Relaxed structures: P21/m V2O5(001) on P-3m1 SnS2(0001)

1 cell of V2O5(001) on 2 of SnS2(0001), with [010] along [11-20]; the film is strained by +3.2% and +1.6% in the plane and −1.4% along its normal. The learned potential PET-MAD placed the film on the substrate, for up to three pairs of terminations. DFT then relaxed up to 6 Å on each side of the interface, with the rest of the substrate held and the rest of the film rigid, and the same atoms of each slab alone.

The interface (30 O, 16 S, 8 Sn and 12 V atoms), relaxed in r2SCAN+rVV10:
66
Lattice="3.6639 0 0 0 6.3461 0 0 0 57.6" pbc="T T F"
S 1.834 1.06 7.051
S 0.002 4.234 7.051
Sn 0.002 0.003 8.516
Sn 1.834 3.176 8.516
S 0 2.118 9.979
S 1.832 5.291 9.979
S 1.832 1.058 12.976
S 0 4.231 12.976
Sn 0 0 14.44
Sn 1.832 3.173 14.44
S 0 2.115 15.904
S 1.832 5.288 15.904
S 1.832 1.058 18.904
S 0 4.231 18.904
Sn 0 0 20.368
Sn 1.832 3.173 20.368
S 0 2.115 21.832
S 1.832 5.288 21.832
S 1.834 1.034 24.83
S 3.663 4.232 24.811
Sn 1.831 3.166 26.266
Sn 0.001 6.334 26.306
S 3.663 2.129 27.735
S 1.833 5.258 27.756
O 1.83 1.052 29.987
O 1.828 3.316 31.311
V 1.828 1.498 31.483
O 3.663 1.449 32.044
O 1.847 5.866 32.173
V 1.882 4.343 32.73
O 0 4.043 33.122
O 1.832 2.099 33.638
V 0.017 1.789 34.039
O 0.006 0.264 34.596
O 1.831 4.692 34.734
V 0 4.655 35.298
O 3.662 2.834 35.437
O 1.836 1.157 36.785
O 0.003 5.038 36.811
O 1.833 3.3 38.202
V 1.835 1.503 38.322
O 0.001 1.426 38.904
O 1.833 5.84 38.961
V 1.83 4.371 39.614
O 0.002 4.095 39.996
O 1.833 2.068 40.493
V 0.008 1.787 40.88
O 0.003 0.32 41.536
O 1.835 4.732 41.59
V 0.004 4.651 42.172
O 0.001 2.855 42.294
O 1.836 1.119 43.682
O 0.003 5 43.709
O 1.833 3.263 45.1
V 1.837 1.466 45.209
O 3.66 1.403 45.783
O 1.824 5.844 45.918
V 1.817 4.332 46.495
O 3.661 4.027 46.855
O 1.827 2.02 47.41
V 3.656 1.721 47.781
O 3.656 0.211 48.363
O 1.833 4.643 48.476
V 0.015 4.582 49.056
O 3.66 2.772 49.188
O 0.021 4.995 50.556

The strained slab of P21/m V2O5(001) alone (30 O and 12 V atoms), relaxed in r2SCAN+rVV10:
42
Lattice="3.6639 0 0 0 6.3461 0 0 0 34.56" pbc="T T F"
O 1.828 1.06 6.985
O 1.842 3.298 8.348
V 1.835 1.47 8.487
O 0.004 1.431 9.056
O 1.818 5.857 9.184
V 1.774 4.333 9.752
O 0.005 4.032 10.143
O 1.835 2.071 10.665
V 3.605 1.76 11.055
O 3.651 0.235 11.616
O 1.839 4.67 11.754
V 0.009 4.627 12.319
O 0.01 2.807 12.453
O 1.841 1.12 13.809
O 0.008 5.001 13.836
O 1.838 3.263 15.226
V 1.84 1.466 15.347
O 0.006 1.389 15.929
O 1.838 5.803 15.985
V 1.835 4.334 16.638
O 0.007 4.057 17.02
O 1.837 2.031 17.518
V 0.013 1.75 17.905
O 0.007 0.283 18.561
O 1.839 4.695 18.614
V 0.009 4.614 19.196
O 0.006 2.817 19.318
O 1.841 1.082 20.707
O 0.008 4.963 20.734
O 1.838 3.225 22.124
V 1.841 1.429 22.233
O 0.001 1.366 22.808
O 1.828 5.807 22.942
V 1.821 4.294 23.519
O 0.002 3.989 23.88
O 1.831 1.982 24.434
V 3.661 1.684 24.806
O 3.661 0.174 25.387
O 1.837 4.606 25.5
V 0.02 4.544 26.08
O 0 2.735 26.212
O 0.025 4.958 27.581
